Relaxed point defects in CuK2GaS3 (C2/m)

Each is one defect in a periodic cell, named by the atoms that it adds and removes. Nearby atoms may have rearranged, and its site needn't be the most stable one. Unless it was free, the lattice is the bulk crystal's, which may come from another functional.

S in place of one K atom (Cu8Ga8K15S25, charge -2, atomic moments summing to 0.7 μB), relaxed in r2SCAN:
56
Lattice="5.7217 6.5376 -5.9557 -5.7217 6.5376 5.9557 6.8023 0 12.9681" pbc="T T T"
S 4.548 6.718 -4.664
S 2.211 8.334 -1.551
S 2.067 4.771 -1.468
S 5.564 6.449 -1.231
Ga 3.317 6.534 -0.695
Cu 2.043 9.756 0.03
Cu 2.128 3.281 0.067
Ga 5.852 6.507 1.035
S 2.236 1.834 1.633
S 3.571 6.528 1.564
S 1.923 11.159 1.622
S 7.032 8.284 1.716
S 6.93 4.69 1.904
K 9.682 6.511 1.929
K 0.516 6.437 2.173
K -0.784 10.419 3.1
K -0.573 2.652 3.21
K 4.037 3.904 3.326
K 3.992 9.201 3.259
K 7.436 6.742 4.604
S 1.066 8.35 4.69
S 1.217 4.663 4.907
S 4.513 6.59 5.039
S 5.281 11.241 5.531
Ga 2.24 6.587 5.573
K -1.415 6.468 5.881
Ga 11.213 6.675 6.01
Cu 1.169 9.772 6.288
Cu 5.651 3.236 6.657
Ga -4.664 6.564 6.812
Cu 0.642 3.809 6.925
Cu 5.691 9.756 6.954
Ga 4.755 6.62 7.33
S 2.569 6.854 7.79
S 5.745 4.726 8.165
S -0.126 5.215 8.34
S 6.014 8.222 8.367
K 8.456 6.278 8.46
K 2.73 4.064 9.348
K 2.689 9.168 9.718
K 7.335 2.635 9.832
K 7.483 10.566 9.83
K -2.619 6.438 9.95
S 4.387 1.917 11.081
S -0.219 8.303 11.087
S 3.143 6.435 11.247
S 4.292 11.421 11.211
K 6.202 6.696 11.322
Ga 0.93 6.489 11.839
Cu 4.571 9.872 12.646
Cu 4.524 3.32 12.688
Ga 3.519 6.53 13.509
S 1.319 6.631 14.113
S 4.844 8.307 14.062
S 4.679 4.729 14.286
S 2.049 6.613 17.51

S in place of one Ga atom (Cu8Ga7K16S25, charge +1), loosely relaxed in r2SCAN:
56
Lattice="5.7217 6.5376 -5.9557 -5.7217 6.5376 5.9557 6.8023 0 12.9681" pbc="T T T"
S 4.385 6.548 -4.478
S 2.016 4.812 -1.422
S 2.006 8.269 -1.405
S 5.504 6.545 -1.154
Ga 3.278 6.539 -0.622
Cu 2.367 3.232 -0.07
Cu 2.346 9.856 -0.057
Ga 5.79 6.538 1.132
S 3.56 6.529 1.642
K 0.574 6.549 1.758
S 6.998 4.748 1.864
S 6.992 8.33 1.873
K 9.745 6.553 2.532
K -0.762 2.583 3.14
K -0.748 10.507 3.128
K 4.009 3.938 3.374
K 4.019 9.124 3.367
K -1.596 6.542 4.439
S 1.051 4.708 4.692
S 1.06 8.372 4.681
K 7.4 6.556 5.044
S 4.415 6.533 5.071
Ga 2.148 6.539 5.516
Cu 1.127 3.275 6.285
Ga 11.06 6.544 6.323
Cu 1.133 9.8 6.278
Cu 5.586 3.269 6.683
Cu 5.595 9.795 6.678
S -4.19 6.549 6.835
S -2.795 8.165 7.125
S -2.827 4.915 7.153
Ga 4.631 6.536 7.35
S 2.39 6.546 7.791
S 5.737 4.744 8.207
S 5.748 8.323 8.204
K -0.429 6.53 8.436
K 8.295 6.525 8.709
K 2.795 3.952 9.585
K 2.798 9.136 9.584
K 7.386 2.617 9.814
K 7.384 10.453 9.816
S -0.247 4.743 11.117
K -2.935 6.508 11.146
S -0.268 8.315 11.128
S 4.466 1.814 11.233
K 6.072 6.531 11.236
S 4.46 11.274 11.239
S 3.116 6.547 11.316
Ga 0.918 6.534 11.921
Cu 4.533 3.275 12.795
Cu 4.528 9.811 12.798
Ga 3.5 6.542 13.571
S 1.287 6.533 14.192
S 4.684 4.757 14.33
S 4.676 8.331 14.336
S 2.095 6.538 17.818

K in place of one S atom (Cu8Ga8K17S23, charge +1), relaxed in r2SCAN:
56
Lattice="5.7217 6.5376 -5.9557 -5.7217 6.5376 5.9557 6.8023 0 12.9681" pbc="T T T"
S 4.807 6.527 -4.467
K 6.857 6.477 -2.101
S 2.247 4.802 -1.401
S 2.244 8.263 -1.42
Ga 3.546 6.54 -0.537
Cu 2.299 3.302 0.101
Cu 2.299 9.765 0.079
Ga 5.591 6.554 0.94
S 2.382 1.785 1.595
S 6.988 4.831 1.635
S 2.402 11.285 1.564
K 0.544 6.517 1.683
S 6.954 8.28 1.691
S 3.473 6.541 1.804
K 9.718 6.507 3.016
K -0.771 2.705 3.101
K -0.792 10.341 3.1
K 3.941 3.933 3.349
K 3.93 9.148 3.36
K -1.812 6.517 4.402
S 0.91 4.762 4.684
S 0.897 8.297 4.689
S 4.3 6.536 5.081
K 7.228 6.555 5.303
Ga 2.06 6.532 5.545
Cu 1.067 3.256 6.173
Ga 11.174 6.534 6.24
Cu 1.081 9.826 6.152
Cu 5.731 3.275 6.556
Cu 5.715 9.822 6.551
Ga -4.441 6.536 6.669
Ga 4.566 6.539 7.346
S 2.326 6.536 7.829
S 5.797 4.757 8.105
K -0.665 6.54 8.128
S 5.801 8.327 8.087
K 8.576 6.54 8.623
K 2.815 3.914 9.495
K 2.831 9.166 9.476
K 7.392 2.639 9.821
K 7.388 10.436 9.824
S -0.071 4.717 10.908
S -0.019 8.404 10.893
K 6.266 6.536 11.13
S 3.284 6.532 11.276
S 4.232 1.779 11.468
S 4.222 11.29 11.483
Ga 1.046 6.548 11.7
K -2.316 6.627 11.92
Cu 4.403 3.298 12.932
Cu 4.409 9.762 12.934
Ga 3.425 6.528 13.556
S 1.156 6.543 13.988
S 4.571 4.784 14.434
S 4.585 8.266 14.426
S 1.912 6.54 17.435

K in place of one S atom (Cu8Ga8K17S23, charge -1), relaxed in r2SCAN:
56
Lattice="5.7217 6.5376 -5.9557 -5.7217 6.5376 5.9557 6.8023 0 12.9681" pbc="T T T"
S 4.868 6.515 -4.532
K 6.877 6.448 -2.26
S 1.772 8.309 -1.465
S 1.747 4.745 -1.43
Ga 3.522 6.524 -1.016
Cu 2.054 3.257 0.032
Cu 2.077 9.798 -0.005
Ga 6.018 6.572 0.791
K 0.694 6.539 1.21
S 3.714 6.55 1.387
S 2.505 11.289 1.443
S 2.462 1.78 1.504
S 7.184 4.761 2.148
S 7.176 8.341 2.197
K 4.109 4.028 3.099
K 9.736 6.523 3.069
K 4.096 9.059 3.121
K -0.997 2.654 3.414
K -1.058 10.379 3.433
K -1.728 6.512 4.354
S 0.822 4.685 5.037
S 4.174 6.536 5.028
K 7.142 6.543 4.963
S 0.813 8.381 5.031
Ga 1.979 6.535 5.677
Ga 11.251 6.532 6.211
Cu 5.692 3.278 6.469
Cu 5.685 9.817 6.47
Cu 1.2 3.243 6.586
Ga -4.376 6.535 6.601
Cu 1.201 9.835 6.566
Ga 4.576 6.541 7.268
S 2.403 6.541 7.947
S 5.83 4.768 7.992
S 5.834 8.316 7.981
K -0.616 6.545 8.065
K 8.625 6.545 8.559
K 2.917 9.112 9.629
K 2.913 3.976 9.651
K 7.267 2.608 9.754
K 7.275 10.466 9.758
K 6.128 6.54 10.804
S -0.128 4.748 10.876
S -0.083 8.367 10.857
S 3.25 6.541 11.37
S 4.287 1.785 11.504
S 4.287 11.279 11.503
Ga 0.99 6.548 11.709
K -2.401 6.623 12.024
Cu 4.505 3.282 12.993
Cu 4.502 9.785 12.995
Ga 3.433 6.532 13.638
S 1.137 6.539 13.992
S 4.587 4.779 14.499
S 4.59 8.282 14.494
S 1.977 6.543 17.359

Cu in place of one S atom (Cu9Ga8K16S23, charge +1), loosely relaxed in r2SCAN:
56
Lattice="5.7217 6.5376 -5.9557 -5.7217 6.5376 5.9557 6.8023 0 12.9681" pbc="T T T"
S 4.743 6.604 -4.459
S 1.98 4.645 -1.136
S 5.371 6.538 -1.146
S 1.867 8.327 -0.859
Ga 3.177 6.438 -0.405
Cu 1.641 2.77 0.027
Cu 2.157 10.072 0.383
Ga 5.841 6.426 1.079
Ga 1.261 0.678 1.301
S 2.566 11.804 1.618
S 3.669 6.352 1.808
K 0.576 6.555 1.758
S 7.044 8.227 1.799
K 9.773 6.631 2.312
Cu 1.713 2.792 2.532
K 4.118 9.184 3.055
K -0.712 10.431 3.198
K -1.282 2.56 3.402
K 4.575 3.937 3.427
S 1.414 4.246 4.297
K -1.852 6.116 4.523
S 0.761 7.929 4.781
K 2.733 12.573 4.84
S -4.63 7.329 4.852
S 4.464 6.671 4.971
K 7.467 6.754 4.973
Ga 2.244 6.287 5.352
Cu 1.404 2.922 5.991
Ga 11.366 6.828 6.246
Cu 1.117 9.505 6.204
Cu 5.592 3.127 6.57
Cu 5.741 9.679 6.618
Ga 4.693 6.516 7.246
S 2.438 6.31 7.642
S 1.446 11.139 7.561
S 5.907 4.729 7.929
K -0.456 6.798 8.187
S 5.844 8.247 8.198
K 8.558 6.434 8.386
K 2.868 3.914 9.502
K 3.026 9.131 9.526
K 7.507 2.719 9.58
K 7.364 10.52 9.968
S -0.058 4.547 10.977
K 6.182 6.44 11.184
S -0.429 8.057 11.16
S 3.176 6.532 11.262
S 4.589 11.53 11.279
S 4.356 1.968 11.386
Ga 0.967 6.379 11.847
Cu 4.636 9.967 12.734
Cu 4.518 3.417 12.932
Ga 3.509 6.619 13.535
S 1.298 6.499 14.115
S 4.7 8.426 14.208
S 4.643 4.87 14.482

Cu in place of one S atom (Cu9Ga8K16S23, charge -1), loosely relaxed in r2SCAN:
56
Lattice="5.7217 6.5376 -5.9557 -5.7217 6.5376 5.9557 6.8023 0 12.9681" pbc="T T T"
S 4.781 6.541 -4.53
S 1.84 5.24 -1.411
S 2.304 8.788 -1.403
S 5.483 6.632 -1.133
Ga 3.244 6.874 -0.654
Cu 3.248 4.13 -0.153
Cu 2.366 10.106 0.265
Cu 2.98 2.104 0.88
Ga 5.751 6.445 1.151
S 3.512 6.662 1.634
S 6.752 4.524 1.742
K 0.582 6.203 1.803
S 2.45 11.42 1.927
S 7.042 8.177 1.95
K 9.772 6.553 2.434
K -0.584 2.607 3.056
K -0.449 10.454 3.081
K 4.09 9.144 3.309
K 3.935 3.971 3.423
K -1.738 6.374 4.436
S 1.05 4.607 4.817
K 7.304 6.269 4.896
S 0.777 8.224 5.01
K 2.697 12.374 5.021
S 4.33 6.626 5.103
Ga 2.069 6.515 5.633
Ga 11.334 6.465 6.194
Cu 1.195 3.116 6.35
Cu 5.622 3.08 6.479
Cu -0.438 9.602 6.453
Cu 5.764 9.62 6.697
Ga -4.297 6.868 6.993
Ga 4.658 6.403 7.354
S 5.907 4.595 7.947
S 2.433 6.346 7.902
K -0.573 6.562 8.086
S 5.812 8.173 8.258
K 8.569 6.43 8.49
K 2.745 9.064 9.441
K 2.862 3.829 9.634
K 7.362 10.609 9.707
K 7.363 2.692 10.165
S -0.338 8.109 10.943
S -0.049 4.577 11.146
S 3.252 6.506 11.272
K 6.232 7.29 11.331
S 4.407 11.227 11.262
S 4.307 1.664 11.366
Ga 1.011 6.49 11.812
Cu 4.568 9.784 12.816
Cu 4.431 3.195 12.852
Ga 3.548 6.566 13.542
S 1.317 6.764 14.063
S 4.854 8.27 14.292
S 4.566 4.701 14.363
S 2.086 6.483 17.575

Cu in place of one S atom (Cu9Ga8K16S23, charge -3), relaxed in r2SCAN:
56
Lattice="5.7217 6.5376 -5.9557 -5.7217 6.5376 5.9557 6.8023 0 12.9681" pbc="T T T"
S 5.552 6.485 -3.565
Cu 5.472 6.513 -1.403
S 1.544 4.746 -1.2
S 1.58 8.316 -1.224
Ga 3.208 6.521 -0.726
Cu 2.183 3.229 0.114
Cu 2.237 9.826 0.089
Ga 5.908 6.55 0.853
S 3.038 11.328 1.344
S 2.991 1.749 1.389
K 0.536 6.534 1.448
S 3.572 6.545 1.6
S 6.96 4.718 1.976
S 6.962 8.367 1.987
K 9.565 6.538 2.521
K 4.051 4.014 3.238
K 4.045 9.077 3.24
K -1.07 2.747 3.537
K -1.119 10.278 3.588
K -1.809 6.516 4.501
S 1.086 4.729 4.788
S 1.069 8.333 4.8
S 4.531 6.545 4.997
K 7.617 6.55 5.44
Ga 2.289 6.534 5.506
Cu 1.188 3.242 6.338
Cu 1.182 9.835 6.336
Cu 5.75 3.277 6.538
Ga 10.877 6.562 6.514
Cu 5.741 9.81 6.538
Ga -4.175 6.524 6.926
Ga 4.856 6.544 7.254
S 2.638 6.54 7.788
S 6.082 4.786 8.01
K -0.279 6.563 8.001
S 6.074 8.306 8.013
K 9.059 6.515 9.111
K 2.679 3.996 9.546
K 2.69 9.093 9.547
K 7.235 2.501 9.938
K 7.238 10.58 9.953
K -2.931 6.546 10.329
K 6.001 6.548 10.826
S 4.348 1.993 10.998
S -0.277 4.76 10.99
S -0.268 8.327 10.991
S 4.349 11.101 11.024
S 3.092 6.54 11.318
Ga 0.854 6.54 11.833
Cu 4.415 3.316 12.684
Cu 4.418 9.76 12.693
Ga 3.402 6.534 13.593
S 1.147 6.537 14.085
S 4.532 4.706 14.341
S 4.541 8.357 14.338
S 1.872 6.548 17.772

Cu in place of one Ga atom (Cu9Ga7K16S24, charge -2), relaxed in r2SCAN:
56
Lattice="5.7217 6.5376 -5.9557 -5.7217 6.5376 5.9557 6.8023 0 12.9681" pbc="T T T"
S 4.672 6.539 -4.576
S 2.055 4.765 -1.361
S 2.076 8.325 -1.37
S 5.495 6.532 -1.121
Ga 3.249 6.541 -0.614
Cu 2.342 3.304 0.176
Cu 2.363 9.788 0.167
Ga 5.8 6.539 1.131
S 2.594 1.815 1.656
S 3.567 6.542 1.67
S 2.601 11.272 1.655
S 6.978 8.321 1.947
S 6.975 4.759 1.955
K 0.551 6.524 1.963
K 9.694 6.536 2.253
K -0.341 2.54 2.874
K -0.328 10.533 2.861
K 3.993 3.95 3.353
K 3.993 9.131 3.351
K -1.91 6.555 4.846
S 0.934 4.762 4.855
S 0.942 8.325 4.854
K 7.391 6.536 5.01
S 4.374 6.54 5.104
Ga 2.13 6.541 5.615
Ga 11.312 6.535 6.166
Cu 1.079 3.262 6.37
Cu 1.085 9.824 6.37
Cu 5.663 3.266 6.612
Cu 5.665 9.808 6.617
Cu -4.425 6.539 6.888
Ga 4.677 6.537 7.372
S 2.44 6.538 7.887
K -0.557 6.541 7.991
S 5.837 4.741 8.148
S 5.84 8.33 8.15
K 8.557 6.528 8.685
K 2.804 3.934 9.607
K 2.803 9.14 9.606
K 7.365 2.564 9.934
K 7.371 10.512 9.925
K -3.003 6.544 10.247
S -0.235 4.754 11.045
S -0.233 8.321 11.039
S 4.314 1.773 11.252
S 3.19 6.537 11.29
K 6.191 6.557 11.34
S 4.314 11.294 11.261
Ga 0.955 6.538 11.82
Cu 4.481 3.252 12.78
Cu 4.492 9.815 12.788
Ga 3.499 6.535 13.579
S 1.255 6.54 14.071
S 4.687 4.738 14.306
S 4.696 8.326 14.311
S 2.004 6.534 17.455

Ga in place of one S atom (Cu8Ga9K16S23, charge +1), relaxed in r2SCAN:
56
Lattice="5.7217 6.5376 -5.9557 -5.7217 6.5376 5.9557 6.8023 0 12.9681" pbc="T T T"
S 4.749 6.535 -4.483
S 1.755 4.703 -1.281
S 1.763 8.377 -1.285
Ga 2.976 6.537 -0.911
Ga 5.349 6.533 -0.925
Cu 2.128 3.258 0.242
Cu 2.133 9.823 0.238
S 3.92 6.537 1.299
Ga 6.273 6.535 1.295
K 0.669 6.537 1.631
S 2.408 1.788 1.763
S 2.413 11.29 1.762
S 7.172 4.661 2.07
S 7.175 8.406 2.075
K 9.776 6.529 2.573
K -0.543 2.694 2.96
K -0.533 10.374 2.958
K 4.066 3.974 3.283
K 4.062 9.099 3.29
K -1.763 6.533 4.27
S 0.911 4.725 4.872
S 0.911 8.339 4.869
S 4.313 6.533 5.02
K 7.333 6.548 5.074
Ga 2.102 6.532 5.618
Ga 11.268 6.537 6.2
Cu 1.199 3.253 6.402
Cu 1.192 9.815 6.398
Cu 5.68 3.267 6.54
Cu 5.675 9.812 6.54
Ga -4.453 6.537 6.883
Ga 4.648 6.536 7.298
K -0.56 6.538 7.92
S 2.433 6.538 7.875
S 5.847 4.755 8.06
S 5.851 8.317 8.052
K 8.538 6.528 8.409
K 2.936 3.989 9.655
K 2.937 9.083 9.658
K 7.317 2.559 9.811
K 7.32 10.515 9.808
K -2.756 6.551 10.628
S -0.153 8.34 10.95
S -0.165 4.742 10.954
K 6.092 6.543 10.972
S 3.196 6.534 11.329
S 4.355 1.776 11.389
S 4.349 11.3 11.39
Ga 0.949 6.539 11.791
Cu 4.518 3.29 12.881
Cu 4.517 9.787 12.881
Ga 3.48 6.537 13.582
S 1.24 6.539 14.064
S 4.649 4.773 14.407
S 4.652 8.302 14.404
S 2.057 6.537 17.593

Ga in place of one S atom (Cu8Ga9K16S23, charge +3), loosely relaxed in r2SCAN:
56
Lattice="5.7217 6.5376 -5.9557 -5.7217 6.5376 5.9557 6.8023 0 12.9681" pbc="T T T"
S 4.989 6.528 -4.355
Ga 5.022 6.51 -2.001
S 2.713 4.732 -1.652
S 2.681 8.35 -1.646
Ga 2.915 6.545 -0.419
Cu 2.778 3.242 -0.114
Cu 2.764 9.842 -0.114
S 2.702 1.8 1.46
S 2.715 11.289 1.457
Ga 5.682 6.538 1.558
S 3.428 6.539 1.711
S 6.875 4.723 1.793
S 6.877 8.351 1.793
K 0.329 6.528 2.062
K -0.068 10.13 2.441
K -0.096 2.922 2.48
K 9.663 6.535 2.562
K 3.918 3.866 3.523
K 3.922 9.213 3.52
K -1.738 6.541 4.634
S 0.942 4.756 4.711
S 0.943 8.32 4.707
S 4.348 6.539 5.039
K 7.315 6.533 5.286
Ga 2.105 6.539 5.568
Ga 11.252 6.534 6.108
Cu 0.866 3.249 6.207
Cu 0.866 9.828 6.202
Cu 5.658 3.257 6.684
Cu 5.655 9.821 6.683
Ga -4.244 6.541 6.776
Ga 4.628 6.538 7.341
S 2.393 6.536 7.818
S 5.845 8.29 8.149
S 5.847 4.787 8.151
K -0.524 6.545 8.366
K 8.656 6.541 8.422
K 2.75 3.956 9.627
K 2.75 9.117 9.624
K 7.361 2.624 9.859
K 7.356 10.454 9.855
K 6.056 6.545 10.912
S -0.279 4.763 11.126
K -2.998 6.541 11.106
S -0.277 8.316 11.126
S 3.125 6.536 11.372
S 4.304 1.775 11.455
S 4.306 11.294 11.451
Ga 0.891 6.539 11.925
Cu 4.417 3.307 12.922
Cu 4.413 9.764 12.92
Ga 3.405 6.536 13.631
S 1.179 6.54 14.186
S 4.546 4.759 14.468
S 4.548 8.312 14.466
S 2.007 6.537 17.557

Ga in place of one S atom (Cu8Ga9K16S23, charge -1), relaxed in r2SCAN:
56
Lattice="5.7217 6.5376 -5.9557 -5.7217 6.5376 5.9557 6.8023 0 12.9681" pbc="T T T"
S 4.736 6.53 -4.572
S 1.917 4.759 -1.371
Ga 5.808 6.479 -1.422
S 1.945 8.302 -1.399
Ga 3.402 6.524 -0.762
Cu 2.189 3.249 0.097
Cu 2.224 9.811 0.067
Ga 5.918 6.584 1.06
K 0.639 6.52 1.34
S 2.432 1.806 1.647
S 3.593 6.545 1.61
S 2.458 11.262 1.609
S 7.043 4.749 2.078
S 7.046 8.37 2.13
K 9.7 6.544 2.581
K -0.509 10.382 2.944
K -0.545 2.651 3.002
K 4.006 3.986 3.29
K 3.994 9.1 3.304
K -1.754 6.53 4.269
S 0.87 4.723 4.951
K 7.283 6.543 4.973
S 0.86 8.345 4.952
S 4.29 6.538 5.098
Ga 2.066 6.537 5.646
Ga 11.256 6.538 6.14
Cu 1.133 3.243 6.484
Cu 1.119 9.859 6.453
Cu 5.724 3.282 6.59
Cu 5.725 9.8 6.592
Ga -4.453 6.532 6.882
Ga 4.623 6.539 7.351
K -0.623 6.54 7.887
S 2.405 6.539 7.922
S 5.845 4.765 8.12
S 5.843 8.314 8.119
K 8.578 6.534 8.647
K 2.874 3.97 9.613
K 2.857 9.124 9.593
K 7.353 2.582 9.868
K 7.352 10.494 9.871
S -0.095 4.714 10.986
K -2.643 6.545 10.998
K 6.159 6.544 10.986
S -0.093 8.37 10.982
S 4.338 1.783 11.306
S 3.225 6.545 11.315
S 4.338 11.291 11.306
Ga 0.981 6.541 11.8
Cu 4.497 3.274 12.824
Cu 4.496 9.792 12.818
Ga 3.484 6.531 13.572
S 1.24 6.538 14.073
S 4.637 4.744 14.369
S 4.642 8.317 14.359
S 2.052 6.541 17.551

Ga in place of one S atom (Cu8Ga9K16S23, charge -3), relaxed in r2SCAN:
56
Lattice="5.7217 6.5376 -5.9557 -5.7217 6.5376 5.9557 6.8023 0 12.9681" pbc="T T T"
S 4.603 6.334 -4.595
S 2.432 8.706 -1.584
S 1.838 5.206 -1.413
S 5.52 6.52 -1.124
Ga 3.262 6.793 -0.68
Cu 2.348 3.489 -0.07
Cu 2.244 9.918 0.165
Ga 5.786 6.613 1.125
Ga 3.051 1.892 1.422
S 3.559 6.78 1.625
K 0.693 5.775 1.671
S 7.016 8.393 1.895
S 2.11 11.048 1.948
S 6.943 4.85 2.01
K 9.729 6.574 2.143
K -0.348 2.456 2.866
K -0.746 10.43 3.249
K 4.051 4.076 3.378
K 3.913 9.149 3.52
K -1.793 6.886 4.372
S 0.911 4.836 4.826
S 1.108 8.429 4.878
K 7.377 6.29 4.97
S 4.391 6.559 5.196
Ga 2.11 6.589 5.654
Ga 11.257 6.299 6.151
Cu 1.181 3.266 6.252
Cu 0.98 9.833 6.494
Cu 5.73 3.266 6.734
Cu 5.625 9.801 6.674
Ga -4.238 6.675 6.883
Ga 4.622 6.473 7.462
K -0.657 5.755 7.733
S 2.373 6.423 7.931
S 5.714 8.333 8.225
S 5.846 4.737 8.27
K 8.486 6.638 8.671
K 2.646 9.069 9.524
K 2.86 3.87 9.685
K 7.38 10.526 9.659
K 7.288 2.592 10.345
K -2.91 6.681 10.299
S -0.196 4.794 11.146
S -0.178 8.385 11.115
S 4.312 11.077 11.224
S 4.273 1.565 11.269
S 3.264 6.504 11.281
K 6.256 7.341 11.362
Ga 1.028 6.615 11.85
Cu 4.425 3.079 12.772
Cu 4.547 9.719 12.853
Ga 3.563 6.481 13.557
S 1.337 6.721 14.109
S 4.542 4.573 14.295
S 4.928 8.158 14.271
S 1.982 6.258 17.488

Ga in place of one S atom (Cu8Ga9K16S23, charge -2, atomic moments summing to 0.4 μB), relaxed in r2SCAN:
56
Lattice="5.7217 6.5376 -5.9557 -5.7217 6.5376 5.9557 6.8023 0 12.9681" pbc="T T T"
S 4.61 6.384 -4.57
S 2.423 8.683 -1.596
S 1.865 5.19 -1.428
S 5.546 6.534 -1.14
Ga 3.286 6.789 -0.693
Cu 2.332 3.525 -0.035
Cu 2.252 9.906 0.141
Ga 5.807 6.617 1.116
Ga 3.027 1.857 1.411
S 3.573 6.759 1.606
K 0.67 5.867 1.659
S 7.021 8.395 1.892
S 2.139 11.083 1.897
S 6.957 4.844 1.99
K 9.729 6.566 2.157
K -0.398 2.508 2.906
K -0.704 10.441 3.215
K 4.084 4.068 3.36
K 3.87 9.144 3.526
K -1.806 6.818 4.388
S 0.922 4.807 4.794
S 1.043 8.391 4.885
K 7.379 6.262 4.992
S 4.378 6.557 5.177
Ga 2.109 6.568 5.644
Ga 11.254 6.321 6.162
Cu 1.176 3.27 6.256
Cu 1.024 9.83 6.474
Cu 5.722 3.266 6.731
Cu 5.62 9.814 6.672
Ga -4.39 6.661 6.945
Ga 4.621 6.484 7.447
K -0.608 5.73 7.777
S 2.372 6.423 7.918
S 5.854 4.752 8.249
S 5.712 8.34 8.215
K 8.48 6.649 8.655
K 2.667 9.071 9.529
K 2.865 3.87 9.684
K 7.375 10.537 9.675
K 7.269 2.607 10.293
K -2.878 6.647 10.335
S -0.2 4.798 11.136
S -0.179 8.381 11.115
S 4.28 1.567 11.286
S 3.255 6.509 11.282
K 6.241 7.314 11.33
S 4.35 11.08 11.255
Ga 1.023 6.61 11.852
Cu 4.42 3.086 12.786
Cu 4.563 9.706 12.871
Ga 3.559 6.483 13.554
S 1.34 6.72 14.113
S 4.546 4.583 14.305
S 4.927 8.148 14.298
S 1.998 6.285 17.535
